Relaxed crystal structures

Ta3Cr3N (Fd-3m), relaxed in r2SCAN:
{"group": "Fd-3m", "origin": 2, "cell": {"a": 11.407}, "sites": [["Ta", "48f", 0.4321, 0.125, 0.125], ["Cr", "16c", 0, 0, 0], ["Cr", "32e", 0.2042, 0.2042, 0.2042], ["N", "16d", 0.5, 0.5, 0.5]]}

Ta3Cr3N (Fd-3m), relaxed in PBEsol:
{"group": "Fd-3m", "origin": 2, "cell": {"a": 11.334}, "sites": [["Ta", "48f", 0.4317, 0.125, 0.125], ["Cr", "16c", 0, 0, 0], ["Cr", "32e", 0.2033, 0.2033, 0.2033], ["N", "16d", 0.5, 0.5, 0.5]]}

HfTa2N (P4/nmm), relaxed in r2SCAN:
{"group": "P4/nmm", "origin": 2, "cell": {"a": 3.29, "c": 11.168}, "sites": [["Hf", "2c", 0.25, 0.25, 0.0998], ["Ta", "2c", 0.25, 0.25, 0.4258], ["Ta", "2c", 0.25, 0.25, 0.714], ["N", "2c", 0.25, 0.25, 0.9046]]}

HfTaN (P3m1), relaxed in r2SCAN:
{"group": "P3m1", "cell": {"a": 3.139, "c": 5.014}, "sites": [["Hf", "1b", "1/3", "2/3", 0.262], ["Ta", "1c", "2/3", "1/3", 0.7521], ["N", "1a", 0, 0, 0.0017]]}
